Relaxed point defects in AgCdInS3 (Cm)

Each is one defect in a periodic cell, named by the atoms that it adds and removes. Nearby atoms may have rearranged, and its site needn't be the most stable one. Unless it was free, the lattice is the bulk crystal's, which may come from another functional.

Cd in place of one Ag atom (Ag7Cd9In8S24, charge +1), relaxed in r2SCAN+rVV10:
48
Lattice="-2.5376 -8.1515 5.293 -2.5376 8.1515 5.293 -11.1101 0 -5.2982" pbc="T T T"
S -8.088 2.037 -2.231
In -10.5 -2.03 -1.839
In -10.507 2.027 -1.843
S -11.142 -4.067 -0.52
S -11.142 -0.002 -0.512
S -11.141 4.063 -0.521
Ag -6.808 -2.036 -0.033
Cd -0.028 0.002 0.007
Ag -6.817 2.036 -0.038
S -14.282 -6.093 1.322
S -7.457 -4.07 1.306
S -7.453 -0.001 1.304
S -7.454 4.068 1.307
S -14.276 6.097 1.327
Cd -9.907 -4.062 1.758
Cd -3.131 -2.036 1.758
Cd -9.904 -0.003 1.763
Cd -3.138 2.03 1.753
Cd -9.904 4.052 1.753
S -3.812 -4.083 3.071
S -10.636 -2.033 3.087
S -3.806 -0.002 3.085
S -10.635 2.028 3.086
S -3.811 4.072 3.081
S -10.619 6.103 3.065
In -6.258 -4.067 3.407
In -13.067 -2.074 3.395
In -6.255 -0.002 3.408
In -13.065 2.071 3.397
In -6.258 4.064 3.41
S -6.85 -6.108 4.771
S -6.855 -2.035 4.771
S -13.687 -0.002 4.775
S -6.858 2.03 4.771
S -6.845 6.106 4.774
Ag -2.532 -4.051 5.237
Ag -9.35 -2.049 5.265
Ag -2.531 -0.003 5.267
Ag -9.353 2.046 5.265
Ag -2.529 4.059 5.253
S -3.176 -2.039 6.606
S -9.975 -0.002 6.599
S -3.17 2.034 6.607
Cd -5.633 -2.073 7.023
Cd -5.628 2.061 7.016
Cd -12.423 -0.007 7.067
S -6.347 -0.003 8.37
In -8.825 -0.001 8.724

Cd in place of one In atom (Ag8Cd9In7S24, charge -1), relaxed in r2SCAN+rVV10:
48
Lattice="-2.5376 -8.1515 5.293 -2.5376 8.1515 5.293 -11.1101 0 -5.2982" pbc="T T T"
S -11.744 -2.027 -3.959
S -8.105 -2.025 -2.206
S -8.109 2.014 -2.213
In -10.538 -2.041 -1.866
In -10.542 2.037 -1.866
S -11.13 -4.091 -0.516
S -11.137 -0.002 -0.503
S -11.127 4.087 -0.513
Ag -6.795 -2.037 -0.023
Ag -6.801 2.049 -0.035
S -7.456 -4.067 1.329
S -7.456 0.006 1.318
S -0.642 2.03 1.342
S -14.269 2.058 1.298
S -7.452 4.073 1.329
Cd -3.113 -2.057 1.731
Cd -3.123 2.051 1.73
Cd -9.907 -4.108 1.762
Cd -9.906 -0.002 1.77
Cd -9.903 4.096 1.765
S -3.808 -4.088 3.075
S -10.639 -2.057 3.055
S -3.804 -0.003 3.07
S -10.637 2.049 3.063
S -3.807 4.082 3.079
In -6.251 -4.092 3.444
In -13.076 -2.033 3.401
In -6.245 -0.001 3.422
In -13.074 2.028 3.403
In -6.252 4.094 3.445
S -6.863 -6.064 4.8
S -6.846 -2.031 4.772
S -13.676 -0.003 4.762
S -6.845 2.03 4.773
S -6.861 6.064 4.804
Ag -2.532 -4.106 5.254
Ag -9.361 -2.036 5.257
Ag -2.542 -0.001 5.268
Ag -9.356 2.043 5.271
Ag -2.528 4.105 5.256
S -10.01 0 6.541
S -3.162 -2.06 6.595
Cd -12.409 -0.009 7.026
Cd -5.634 -2.009 7.058
Cd -5.629 2.001 7.058
S -6.299 -0.002 8.371
Cd -8.798 -0.001 8.703
Ag -5.076 0.009 10.554

In in place of one S atom (Ag8Cd8In9S23, charge +1), relaxed in r2SCAN+rVV10:
48
Lattice="-2.5376 -8.1515 5.293 -2.5376 8.1515 5.293 -11.1101 0 -5.2982" pbc="T T T"
S -11.755 2.148 -3.892
Cd -7.891 0.012 -3.731
S -8.097 -1.969 -2.163
S -8.105 1.982 -2.155
In -10.551 -2.051 -1.801
In -10.559 2.058 -1.796
S -11.092 -4.114 -0.472
S -11.171 0.001 -0.485
S -11.097 4.123 -0.472
Ag -6.737 -2.119 0.011
Ag -6.728 2.115 0.012
Ag -0.169 -0.001 0.335
S -14.231 -2.111 1.249
S -7.403 -0.002 1.291
S -14.233 2.107 1.253
S -7.49 -4.093 1.435
S -7.488 4.089 1.432
S -14.292 6 1.401
Cd -3.122 -2.016 1.745
Cd -9.847 0.004 1.693
Cd -3.123 2.001 1.734
Cd -9.974 -4.124 1.821
Cd -9.972 4.133 1.816
S -3.796 -4.085 3.041
S -3.798 4.067 3.038
S -10.647 -1.991 3.078
S -3.798 -0.005 3.115
S -10.645 2.002 3.073
In -13.116 -2.034 3.386
In -6.23 -0.008 3.404
In -13.111 2.041 3.389
In -6.19 -4.133 3.518
In -6.192 4.112 3.519
S -13.985 0.004 4.565
S -6.806 -6.201 4.741
S -6.812 -2.027 4.827
S -6.813 2.009 4.831
S -6.807 6.177 4.751
Ag -9.243 -2.475 5.046
Ag -9.238 2.483 5.044
Ag -2.482 -4.126 5.17
Ag -2.488 4.119 5.169
Ag -2.568 0 5.324
In -10.262 0.012 6.17
Cd -5.547 -2.005 7.114
Cd -5.547 1.985 7.119
In -8.573 -0.021 8.462
S -6.108 -0.011 8.533

In in place of one S atom (Ag8Cd8In9S23, charge +3), relaxed in r2SCAN+rVV10:
48
Lattice="-2.5376 -8.1515 5.293 -2.5376 8.1515 5.293 -11.1101 0 -5.2982" pbc="T T T"
S -11.734 -1.994 -3.968
S -11.742 2.002 -3.967
Cd -8.167 0.008 -3.39
S -8.132 -2.096 -2.125
S -8.141 2.109 -2.12
In -10.611 -2.067 -1.824
In -10.621 2.079 -1.823
In -3.246 -0.01 -1.216
S -11.179 -4.093 -0.482
S -11.169 0.005 -0.528
S -11.189 4.104 -0.481
Ag -6.828 -2.09 0.047
Ag -6.825 2.074 0.047
Ag -13.655 -4.101 0.05
Ag -13.668 4.104 0.05
S -7.423 -0.006 1.307
S -7.484 -4.116 1.404
S -7.483 4.102 1.404
Cd -9.867 0.006 1.625
Cd -9.949 -4.095 1.743
Cd -9.949 4.106 1.736
Cd -3.07 -2.087 1.847
Cd -3.08 2.07 1.843
S -10.655 -1.984 3.049
S -10.651 1.997 3.045
S -3.76 -4.114 3.142
S -3.799 -0.009 3.066
S -3.768 4.096 3.141
In -6.169 -4.095 3.447
In -13.123 -2.127 3.351
In -6.218 -0.009 3.395
In -13.118 2.136 3.351
In -6.175 4.08 3.451
S -13.48 0.004 4.701
S -6.872 -6.112 4.823
S -6.803 -2.042 4.78
S -6.802 2.023 4.784
S -6.872 6.097 4.832
Ag -9.194 -2.534 4.995
Ag -9.19 2.518 4.999
Ag -2.532 0.002 5.22
Ag -15.971 0.008 5.342
In -10.443 -0.004 5.41
S -3.168 -2.013 6.559
S -3.166 2.014 6.562
Cd -5.598 -2.106 7.043
Cd -5.596 2.082 7.047
S -6.164 -0.012 8.38

In in place of one S atom (Ag8Cd8In9S23, charge -1), relaxed in r2SCAN+rVV10:
48
Lattice="-2.5376 -8.1515 5.293 -2.5376 8.1515 5.293 -11.1101 0 -5.2982" pbc="T T T"
S -11.751 -1.994 -3.899
S -11.751 1.995 -3.898
S -8.137 -1.961 -2.097
S -8.146 2.004 -2.074
In -10.562 -2.034 -1.795
In -10.571 2.05 -1.789
S -11.184 -4.133 -0.515
S -11.194 4.15 -0.512
S -4.33 -2.055 -0.408
S -11.174 0.004 -0.442
S -4.318 2.013 -0.427
Ag -6.818 -2.188 0.059
Ag -6.792 2.183 0.069
S -7.434 -0.002 1.306
S -7.495 -4.22 1.433
S -7.496 4.21 1.438
Cd -9.994 -4.252 1.732
Cd -9.996 4.277 1.73
Cd -3.098 -2.042 1.807
Cd -9.878 0.009 1.784
Cd -3.101 2.018 1.796
S -10.707 -2.111 2.923
S -10.7 2.133 2.917
S -3.75 -4.135 3.086
S -3.838 -0.009 3.128
S -3.753 4.108 3.084
In -13.144 -1.971 3.419
In -6.282 -0.012 3.433
In -13.132 1.985 3.423
In -6.158 -4.21 3.49
In -6.16 4.182 3.495
S -6.737 -2.115 4.76
S -13.694 0.007 4.815
S -6.731 2.085 4.769
Ag -9.195 -2.579 4.863
Ag -9.177 2.581 4.856
Ag -2.571 -4.141 5.322
Ag -16.159 0.001 5.264
Ag -2.557 -0.002 5.303
Ag -2.581 4.138 5.325
In -9.81 0.003 5.708
S -3.195 -2.062 6.593
S -3.191 2.057 6.598
Cd -5.64 -1.931 7.123
Cd -5.63 1.897 7.139
Cd -12.156 0.039 7.169
In -9.069 -0.037 8.473
S -6.423 -0.019 8.498

In in place of one S atom (Ag8Cd8In9S23, charge -3), loosely relaxed in r2SCAN+rVV10:
48
Lattice="-2.5376 -8.1515 5.293 -2.5376 8.1515 5.293 -11.1101 0 -5.2982" pbc="T T T"
In -10.491 -1.864 -2.018
In -10.475 1.856 -1.994
S -11.029 -4.001 -0.562
S -11.036 3.998 -0.557
In -11.825 -0.011 -0.469
S -4.303 -2.022 -0.43
S -4.302 2.029 -0.433
Ag -13.485 -3.914 -0.292
Ag -13.495 3.891 -0.305
Ag -6.867 -1.907 -0.048
Ag -6.868 1.915 -0.031
Ag -0.073 -0.004 0.07
S -14.16 -5.928 1.08
S -7.957 -0.003 1.171
S -7.399 -4.023 1.338
S -7.403 4.037 1.339
Cd -9.886 -3.957 1.692
Cd -9.89 3.958 1.696
Cd -2.892 -1.926 1.815
Cd -10.376 0.002 1.788
Cd -2.887 1.928 1.809
In -5.895 0.017 2.747
S -10.517 -6.04 2.959
S -3.878 -3.993 2.991
S -3.885 3.992 2.98
S -10.53 6.043 2.953
S -10.644 -2.092 3.242
S -10.64 2.092 3.247
In -6.298 -4.027 3.505
In -13.082 -2.084 3.527
S -3.062 0.002 3.47
In -13.08 2.078 3.525
In -6.301 4.036 3.506
S -6.784 -1.91 4.663
S -6.79 1.923 4.67
S -13.688 -0.002 4.793
Ag -9.203 -2.074 5.332
Ag -9.21 2.073 5.35
Ag -3.134 -0.013 6.199
S -3.063 5.913 6.36
S -9.917 -0.004 6.631
S -3.311 -2.327 6.786
S -3.304 2.306 6.778
Cd -5.816 -2.065 6.988
Cd -5.81 2.07 6.992
Cd -12.395 0.001 7.05
S -6.368 0.002 8.366
In -8.799 0.003 8.777

In in place of one S atom (Ag8Cd8In9S23, charge +2, atomic moments summing to 0.6 μB), relaxed in r2SCAN+rVV10:
48
Lattice="-2.5376 -8.1515 5.293 -2.5376 8.1515 5.293 -11.1101 0 -5.2982" pbc="T T T"
Ag -11.049 -0.002 -5.173
Cd -8.095 -0.001 -3.477
S -8.105 -2.067 -2.121
S -8.116 2.06 -2.116
In -10.587 -2.076 -1.81
In -10.6 2.064 -1.818
S -11.163 -4.109 -0.475
S -11.161 -0.006 -0.506
S -11.167 4.099 -0.478
Ag -6.762 -2.128 0.058
Ag -6.766 2.112 0.064
S -14.26 -6.09 1.337
S -14.261 -2.051 1.291
S -7.411 -0.007 1.297
S -14.263 2.04 1.291
S -14.246 6.083 1.344
S -7.487 -4.128 1.425
S -7.477 4.128 1.418
Cd -3.066 -2.003 1.742
Cd -9.858 0.001 1.672
Cd -3.081 2.001 1.737
Cd -9.964 -4.109 1.764
Cd -9.953 4.104 1.752
S -3.777 -4.054 3.05
S -10.631 -2.006 3.061
S -3.782 -0.002 3.096
S -10.628 2.008 3.059
S -3.774 4.052 3.052
In -13.091 -2.098 3.387
In -6.208 -0.003 3.392
In -13.088 2.091 3.384
In -6.174 -4.097 3.493
In -6.173 4.097 3.493
S -13.664 -0.003 4.676
S -6.852 -6.133 4.769
S -6.787 -2.014 4.822
S -6.788 2.012 4.819
S -6.846 6.129 4.777
Ag -9.198 -2.478 5.012
Ag -9.191 2.502 5.01
Ag -2.571 -4.082 5.246
Ag -2.541 -0.006 5.277
Ag -2.574 4.073 5.25
In -10.187 0.016 5.931
Cd -5.579 -2.011 7.134
Cd -5.582 2.009 7.133
S -6.268 -0.001 8.476
In -8.727 -0.004 8.659

In in place of one S atom (Ag8Cd8In9S23, charge -2, atomic moments summing to 0.6 μB), loosely relaxed in r2SCAN+rVV10:
48
Lattice="-2.5376 -8.1515 5.293 -2.5376 8.1515 5.293 -11.1101 0 -5.2982" pbc="T T T"
Cd -7.405 0.002 -3.491
In -10.614 -2.039 -1.937
In -10.596 2.038 -1.913
In -11.838 -0.005 -0.558
S -11.031 -4.132 -0.51
S -11.041 4.135 -0.503
Ag -6.854 -1.979 -0.034
Ag -6.856 1.982 -0.023
Ag -0.064 -0.005 0.067
S -14.176 -5.943 1.11
S -7.73 -0.003 1.246
S -7.411 -4.075 1.336
S -7.42 4.08 1.337
Cd -10.191 0.003 1.626
Cd -9.879 -4.025 1.764
Cd -2.924 -1.946 1.765
Cd -2.92 1.951 1.758
Cd -9.888 4.032 1.77
S -10.633 -6.065 3.038
S -3.865 -4.004 2.973
In -5.927 0.006 3.008
S -3.872 4.006 2.959
S -10.646 6.073 3.038
S -10.588 -2.039 3.164
S -10.585 2.041 3.168
S -3.213 0.005 3.381
In -6.283 -4.049 3.484
In -13.01 -2.026 3.48
In -13.008 2.023 3.481
In -6.287 4.055 3.483
S -6.794 -1.947 4.693
S -6.792 1.953 4.696
S -6.845 -6.132 4.833
S -13.691 -0.001 4.783
S -6.846 6.135 4.836
Ag -2.388 -3.99 4.979
Ag -2.401 3.96 4.967
Ag -9.246 -2.028 5.311
Ag -9.243 2.023 5.321
Ag -3.105 -0.01 6.176
S -3.078 5.925 6.388
S -10.001 -0.004 6.64
S -3.232 -2.315 6.728
S -3.231 2.296 6.727
Cd -5.746 -2.057 6.996
Cd -5.747 2.063 7.001
S -6.349 0.001 8.365
In -8.796 0.001 8.737

In in place of one Ag atom (Ag7Cd8In9S24, charge +2), loosely relaxed in r2SCAN+rVV10:
48
Lattice="-2.5376 -8.1515 5.293 -2.5376 8.1515 5.293 -11.1101 0 -5.2982" pbc="T T T"
In -10.465 -2.015 -1.824
In -10.471 2.009 -1.828
S -11.15 -4.043 -0.524
S -11.151 -0.003 -0.517
S -11.154 4.036 -0.526
Ag -6.807 -2.033 -0.044
In -0.041 -0.001 0.021
Ag -6.814 2.031 -0.045
S -14.26 -6.132 1.283
S -7.458 -4.058 1.301
S -7.452 -0.002 1.294
S -7.457 4.057 1.3
S -14.259 6.134 1.29
Cd -3.169 -2.03 1.75
Cd -3.169 2.027 1.749
Cd -9.901 -4.032 1.76
Cd -9.899 -0.006 1.767
Cd -9.902 4.019 1.755
S -10.607 -6.105 3.043
S -10.604 6.093 3.043
S -3.808 -4.077 3.077
S -10.648 -2.02 3.107
S -3.796 -0.002 3.087
S -10.647 2.01 3.106
S -3.808 4.071 3.082
In -6.263 -4.05 3.401
In -13.07 -2.109 3.393
In -6.256 -0.001 3.4
In -13.069 2.103 3.393
In -6.263 4.047 3.4
S -6.846 -6.096 4.767
S -6.859 -2.025 4.776
S -13.764 -0.002 4.796
S -6.862 2.022 4.774
S -6.843 6.096 4.765
Ag -2.532 -4.03 5.238
Ag -9.347 -2.064 5.271
Ag -2.536 -0.003 5.271
Ag -9.351 2.064 5.272
Ag -2.537 4.038 5.251
S -3.178 -2.035 6.61
S -9.945 -0.001 6.595
S -3.175 2.03 6.609
Cd -5.632 -2.096 7.008
Cd -5.629 2.089 7.001
Cd -12.386 -0.006 7.086
S -6.314 -0.001 8.435
In -8.853 0.001 8.748

In in place of one Cd atom (Ag8Cd7In9S24, charge +1), loosely relaxed in r2SCAN+rVV10:
48
Lattice="-2.5376 -8.1515 5.293 -2.5376 8.1515 5.293 -11.1101 0 -5.2982" pbc="T T T"
S -8.084 -2.006 -2.255
S -8.087 1.988 -2.25
In -10.574 -2.021 -1.886
In -10.578 2.013 -1.885
S -11.132 -4.058 -0.514
S -11.134 -0.005 -0.505
S -11.131 4.05 -0.513
Ag -6.812 -2.026 -0.027
Ag -6.806 2.029 -0.026
S -7.448 -4.069 1.31
S -7.464 0.002 1.313
S -7.44 4.077 1.305
Cd -9.895 -4.059 1.743
Cd -3.089 -2.038 1.748
Cd -9.886 4.035 1.738
Cd -9.912 -0.006 1.771
Cd -3.095 2.038 1.751
S -3.806 -4.065 3.085
S -10.637 -2.05 3.089
S -3.808 -0.001 3.07
S -10.632 2.037 3.095
S -3.806 4.065 3.09
In -6.244 -4.055 3.419
In -13.073 -2.078 3.41
In -6.246 0 3.415
In -13.069 2.072 3.41
In -6.244 4.058 3.42
S -6.858 -6.099 4.769
S -6.866 -2.027 4.78
S -13.651 -0.003 4.825
S -6.865 2.028 4.78
S -6.86 6.101 4.77
Ag -2.533 -0.001 5.249
Ag -2.533 -4.045 5.269
Ag -9.362 -2.028 5.267
Ag -9.356 2.044 5.28
Ag -2.53 4.047 5.273
S -3.165 -6.105 6.588
S -3.181 -2.017 6.626
S -10.061 0.002 6.64
S -3.177 2.015 6.627
S -3.16 6.109 6.587
In -12.469 -0.007 7.045
Cd -5.642 2.051 7.049
Cd -5.645 -2.053 7.05
S -6.365 0 8.359
In -8.786 0 8.76
Ag -5.079 0.006 10.541

Ag in place of one Cd atom (Ag17Cd15In16S48, charge -1), relaxed in r2SCAN+rVV10:
96
Lattice="-5.0751 -8.1515 10.5859 5.0751 -8.1515 -10.5859 11.1101 -8.1515 5.2982" pbc="T T T"
S 8.099 -10.177 -7.498
In 5.695 -10.197 -7.173
S 11.877 -14.267 -5.811
S 5.038 -12.236 -5.816
S 5.048 -8.156 -5.828
S 8.725 -12.224 -3.969
Cd 6.262 -8.154 -3.559
Cd 13.099 -14.267 -3.53
Cd 6.259 -12.234 -3.544
S 12.363 -16.305 -2.216
S 5.542 -14.263 -2.221
S 12.372 -12.223 -2.224
S 5.55 -10.189 -2.226
S 5.549 -6.12 -2.226
In 9.924 -16.307 -1.871
In 3.096 -14.309 -1.864
In 9.934 -12.232 -1.873
In 3.11 -10.208 -1.872
In 3.11 -6.105 -1.874
S 9.341 -18.348 -0.518
S 2.513 -16.307 -0.512
S 9.342 -14.265 -0.518
S 2.524 -12.24 -0.523
S 9.342 -10.194 -0.515
S 2.522 -8.156 -0.529
S 2.524 -4.071 -0.525
Ag 13.657 -16.306 -0.023
Ag 6.822 -14.275 -0.015
Ag 0.012 -12.238 -0.022
Ag 6.827 -10.193 -0.024
Ag 0.009 -8.153 -0.02
Ag 0.013 -4.069 -0.023
S 13.01 -18.339 1.326
S 6.175 -16.302 1.288
S -0.634 -14.271 1.327
S 13.01 -14.271 1.324
S 6.182 -12.222 1.317
S -0.628 -10.194 1.32
S 6.186 -8.153 1.317
S -0.629 -6.113 1.32
S -0.634 -2.038 1.327
Ag 3.722 -16.321 1.744
Cd 10.548 -18.336 1.766
Cd 10.549 -14.274 1.767
Cd 3.715 -12.288 1.784
Cd 10.561 -10.191 1.768
Cd 3.723 -8.157 1.759
Cd 3.715 -4.029 1.781
S 9.829 -20.38 3.079
S 9.84 -16.305 3.091
S 3.026 -14.297 3.081
S 9.829 -12.23 3.079
S 3.012 -10.198 3.065
S 9.826 -8.154 3.081
S 3.011 -6.116 3.065
In 7.375 -16.307 3.349
In 7.384 -20.373 3.414
In 0.623 -14.268 3.411
In 7.384 -12.239 3.416
In 0.576 -10.2 3.425
In 7.389 -8.155 3.419
In 0.576 -6.114 3.425
S 6.808 -18.335 4.764
S 6.809 -14.278 4.764
S -0.035 -12.229 4.769
S 6.801 -10.193 4.776
S -0.02 -8.156 4.772
Ag 4.291 -18.338 5.26
Ag 4.291 -14.27 5.255
Ag 4.285 -10.197 5.269
Ag 4.286 -6.109 5.267
S 3.655 -16.304 6.618
S 3.65 -12.236 6.616
S 3.649 -8.153 6.61
Cd 8.016 -18.336 7.037
Cd 8.015 -14.273 7.037
Cd 1.184 -12.225 7.041
Cd 8.023 -10.191 7.057
Cd 1.185 -8.154 7.063
S 7.299 -16.305 8.371
S 7.296 -12.236 8.362
S 0.468 -10.197 8.364
In 4.858 -16.307 8.715
In 4.858 -12.23 8.713
In -1.979 -10.151 8.721
S 4.266 -14.268 10.071
Ag 8.573 -20.387 10.562
Ag 8.579 -16.304 10.574
Ag 1.751 -14.264 10.561
Ag 8.57 -12.222 10.562
Ag 1.745 -10.175 10.571
Ag -5.053 -8.154 10.564
S 7.938 -18.354 11.899
S 7.938 -14.257 11.9
S 1.107 -12.233 11.9
Cd 5.485 -14.268 12.354
